Relaxed structures: Fm-3m SrF2(111) on R-3c AlF3(01-12)

5 cells of SrF2(111) on 3 of AlF3(01-12), with [1-21] along [20-2-1]; the film is strained by +2.6% and −3.0% in the plane and +0.4% along its normal. The learned potential PET-MAD placed the film on the substrate, for up to three pairs of terminations. DFT then relaxed up to 6 Å on each side of the interface, with the rest of the substrate held and the rest of the film rigid, and the same atoms of each slab alone.

The interface (36 Al, 168 F and 30 Sr atoms), relaxed in r2SCAN+rVV10:
234
Lattice="4.7951 4.9969 0 -9.5902 4.9969 0 0 0 53.76" pbc="T T F"
F -0.484 1.122 6.768
F -5.279 6.119 6.768
F -0.484 6.119 6.768
F -3.277 2.048 8.149
F 1.519 2.048 8.149
F -8.485 4.502 8.095
F -3.69 4.502 8.095
F 1.106 4.502 8.095
F -3.277 7.045 8.149
Al 0.034 0.986 8.35
Al -4.761 5.983 8.35
Al 0.034 5.983 8.35
Al -2.402 3.463 8.699
Al 2.393 3.463 8.699
Al -2.402 8.46 8.699
F -6.164 4.879 8.812
F -1.369 4.879 8.812
F 3.426 4.879 8.812
F -0.945 2.482 8.861
F -5.74 7.479 8.861
F -0.945 7.479 8.861
F 0.468 0.884 10.204
F -4.327 5.881 10.204
F 0.468 5.881 10.204
F -2.943 3.39 10.343
F 1.852 3.39 10.343
F -2.943 8.387 10.343
F -1.443 1.811 11.645
F -5.755 4.304 11.642
F -0.96 4.304 11.642
F 3.835 4.304 11.642
F -6.238 6.808 11.645
F -1.443 6.808 11.645
Al 0.007 0.793 11.964
Al -2.393 3.288 12.043
Al 2.402 3.288 12.043
Al -4.788 5.79 11.964
Al 0.007 5.79 11.964
Al -2.393 8.285 12.043
F -3.839 2.273 12.361
F 0.956 2.273 12.361
F -8.149 4.771 12.361
F -3.354 4.771 12.361
F 1.441 4.771 12.361
F -3.839 7.269 12.361
F -0.485 0.692 13.74
F -1.913 3.191 13.74
F 2.882 3.191 13.74
F -5.28 5.689 13.74
F -0.485 5.689 13.74
F -1.913 8.187 13.74
F 1.441 1.61 15.119
F -3.839 4.108 15.119
F 0.956 4.108 15.119
F -3.354 6.607 15.119
F 1.441 6.607 15.119
F -3.839 9.105 15.119
Al 0 0.593 15.469
Al -2.398 3.092 15.469
Al 2.398 3.092 15.469
Al -4.795 5.59 15.469
Al 0 5.59 15.469
Al -2.398 8.088 15.469
F -0.957 2.075 15.818
F -6.236 4.573 15.818
F -1.441 4.573 15.818
F 3.354 4.573 15.818
F -5.752 7.072 15.818
F -0.957 7.072 15.818
F -2.882 2.993 17.197
F 1.913 2.993 17.197
F -9.106 5.491 17.197
F -4.311 5.491 17.197
F 0.485 5.491 17.197
F -2.882 7.99 17.197
F -1.441 1.412 18.576
F -5.752 3.911 18.576
F -0.957 3.911 18.576
F -6.236 6.409 18.576
F -1.441 6.409 18.576
F -5.752 8.908 18.576
Al 0 0.395 18.926
Al -2.398 2.894 18.926
Al 2.398 2.894 18.926
Al -4.795 5.392 18.926
Al 0 5.392 18.926
Al -2.398 7.891 18.926
F 0.957 1.877 19.275
F -8.149 4.376 19.275
F -3.354 4.376 19.275
F 1.441 4.376 19.275
F -3.839 6.874 19.275
F 0.956 6.874 19.275
F -0.485 0.297 20.654
F -1.913 2.795 20.654
F -5.28 5.293 20.654
F -0.485 5.293 20.654
F -6.708 7.792 20.654
F -1.913 7.792 20.654
F -3.834 3.719 22.034
F 0.955 3.699 22.019
F -3.35 6.204 22.043
F 1.458 6.221 21.968
F -8.145 6.206 22.056
F -3.838 8.695 22.075
Al 0.026 5.2 22.327
Al -0.003 0.194 22.402
Al -2.389 2.706 22.376
Al 2.395 2.691 22.405
Al -4.799 5.193 22.403
Al -2.391 7.679 22.409
F -0.953 1.69 22.732
F -1.416 4.192 22.731
F 3.336 4.184 22.735
F -0.929 6.667 22.736
F -6.237 4.166 22.753
F -5.756 6.676 22.751
F 0.63 5.168 24.021
F -2.896 2.592 24.097
F -9.132 5.095 24.13
F -4.325 5.1 24.137
F 1.888 2.622 24.155
F -2.82 7.495 24.162
F -0.9 3.608 25.271
F -1.462 1.003 25.423
F -5.734 3.46 25.489
F -6.248 5.976 25.463
F -5.816 8.524 25.471
Al 0.103 5.009 25.646
F -1.365 5.968 25.75
Al -2.33 2.533 25.808
Al -4.825 4.96 25.892
Al 4.74 4.987 25.885
Al -7.185 7.447 25.91
Al -2.396 7.499 25.934
F -3.377 8.986 26.141
F 0.941 1.461 26.227
F -3.357 3.955 26.175
F 0.993 6.436 26.237
F -3.842 6.451 26.27
F 1.335 3.968 26.358
F -1.586 2.592 27.33
F 4.379 4.815 27.614
F -5.292 4.858 27.599
F -6.652 7.357 27.567
F -2.052 7.582 27.639
F -2.018 5.218 28.809
F 1.642 6.328 28.978
F 0.714 2.49 29.052
Sr -8.116 5.318 29.312
Sr 2.362 4.116 29.403
Sr -4.132 6.09 29.369
Sr -0.528 6.962 29.51
Sr -1.518 3.005 29.625
F -6.335 6.769 30.204
F -2.796 7.981 30.19
F -0.718 0.584 30.334
F -3.923 3.839 30.28
F 0.101 4.754 30.424
F 2.408 4.026 31.925
F -8.091 5.128 31.874
F -4.241 6.095 31.892
F -1.485 3.026 32.047
F -0.528 7.072 31.96
Sr -0.781 0.732 32.787
Sr -3.697 3.767 32.797
Sr 0.17 4.74 32.814
Sr -6.524 6.765 32.751
Sr -2.721 7.795 32.769
F 0.805 2.448 33.621
F -5.908 4.446 33.621
F -2.072 5.446 33.621
F 1.764 6.445 33.621
F -4.949 8.444 33.621
F -0.795 0.738 35.282
F -3.672 3.737 35.282
F 0.164 4.736 35.282
F -6.549 6.735 35.282
F -2.713 7.734 35.282
Sr 0.804 2.427 36.125
Sr -5.909 4.426 36.125
Sr -2.073 5.425 36.125
Sr 1.763 6.424 36.125
Sr -4.95 8.423 36.125
F -1.433 3.114 36.967
F 2.404 4.113 36.967
F -8.146 5.113 36.967
F -4.31 6.112 36.967
F -0.473 7.111 36.967
F 0.803 2.404 38.627
F -5.91 4.403 38.627
F -2.074 5.402 38.627
F 1.762 6.402 38.627
F -4.951 8.4 38.627
Sr -1.433 3.093 39.47
Sr 2.403 4.092 39.47
Sr -8.146 5.092 39.47
Sr -4.31 6.091 39.47
Sr -0.474 7.09 39.47
F -0.793 0.782 40.313
F -3.67 3.78 40.313
F 0.166 4.779 40.313
F -6.547 6.778 40.313
F -2.711 7.778 40.313
F -1.435 3.07 41.973
F 2.402 4.07 41.973
F -8.148 5.069 41.973
F -4.312 6.069 41.973
F -0.476 7.068 41.973
Sr -0.795 0.761 42.817
Sr -3.672 3.759 42.817
Sr 0.164 4.759 42.817
Sr -6.55 6.758 42.817
Sr -2.713 7.757 42.817
F 0.806 2.449 43.665
F -5.907 4.448 43.665
F -2.071 5.447 43.665
F 1.765 6.447 43.665
F -4.948 8.446 43.665
F -0.791 0.724 45.296
F -3.668 3.723 45.296
F 0.169 4.722 45.296
F -6.545 6.721 45.296
F -2.709 7.72 45.296
Sr 0.807 2.412 46.143
Sr -5.906 4.411 46.143
Sr -2.07 5.411 46.143
Sr 1.767 6.41 46.143
Sr -4.947 8.409 46.143
F -1.426 3.083 46.968
F 2.41 4.082 46.968
F -8.139 5.082 46.968
F -4.303 6.081 46.968
F -0.467 7.08 46.968

The strained slab of Fm-3m SrF2(111) alone (60 F and 30 Sr atoms), relaxed in r2SCAN+rVV10:
90
Lattice="4.7951 4.9969 0 -9.5902 4.9969 0 0 0 32" pbc="T T F"
F 0.806 2.442 6.831
F -5.909 4.441 6.832
F -2.072 5.442 6.83
F 1.763 6.442 6.827
F -4.95 8.439 6.828
Sr -1.432 3.112 7.656
Sr 2.404 4.111 7.655
Sr -8.145 5.11 7.657
Sr -4.309 6.109 7.657
Sr -0.473 7.11 7.657
F -0.791 0.804 8.503
F -3.666 3.802 8.502
F 0.168 4.801 8.503
F -6.545 6.802 8.504
F -2.71 7.798 8.504
F -1.431 3.077 10.134
F 2.405 4.076 10.134
F -8.146 5.077 10.132
F -4.308 6.077 10.133
F -0.474 7.075 10.134
Sr -0.794 0.769 10.982
Sr -3.671 3.768 10.983
Sr 0.167 4.766 10.983
Sr -6.548 6.766 10.981
Sr -2.711 7.764 10.983
F 0.806 2.457 11.826
F -5.907 4.456 11.826
F -2.071 5.455 11.826
F 1.766 6.455 11.826
F -4.948 8.453 11.826
F -0.794 0.748 13.486
F -3.671 3.746 13.486
F 0.165 4.745 13.486
F -6.548 6.744 13.486
F -2.712 7.744 13.486
Sr 0.806 2.436 14.329
Sr -5.907 4.435 14.329
Sr -2.071 5.434 14.329
Sr 1.765 6.434 14.329
Sr -4.948 8.432 14.329
F -1.431 3.123 15.172
F 2.405 4.123 15.172
F -8.145 5.122 15.172
F -4.308 6.122 15.172
F -0.472 7.121 15.172
F 0.804 2.414 16.832
F -5.909 4.412 16.832
F -2.073 5.412 16.832
F 1.764 6.411 16.832
F -4.95 8.41 16.832
Sr -1.432 3.103 17.675
Sr 2.404 4.102 17.675
Sr -8.145 5.101 17.675
Sr -4.309 6.101 17.675
Sr -0.473 7.1 17.675
F -0.792 0.791 18.518
F -3.669 3.79 18.518
F 0.167 4.789 18.518
F -6.546 6.788 18.518
F -2.71 7.787 18.518
F -1.433 3.08 20.178
F 2.403 4.079 20.178
F -8.146 5.079 20.178
F -4.31 6.078 20.178
F -0.474 7.077 20.178
Sr -0.794 0.771 21.022
Sr -3.671 3.769 21.022
Sr 0.165 4.768 21.022
Sr -6.548 6.767 21.022
Sr -2.712 7.766 21.022
F 0.807 2.459 21.87
F -5.906 4.458 21.87
F -2.07 5.457 21.87
F 1.766 6.456 21.87
F -4.947 8.455 21.87
F -0.789 0.734 23.501
F -3.666 3.732 23.501
F 0.17 4.731 23.501
F -6.544 6.73 23.501
F -2.707 7.73 23.501
Sr 0.809 2.422 24.348
Sr -5.905 4.421 24.348
Sr -2.068 5.42 24.348
Sr 1.768 6.42 24.348
Sr -4.946 8.418 24.348
F -1.425 3.092 25.173
F 2.411 4.092 25.173
F -8.138 5.091 25.173
F -4.302 6.091 25.173
F -0.466 7.09 25.173
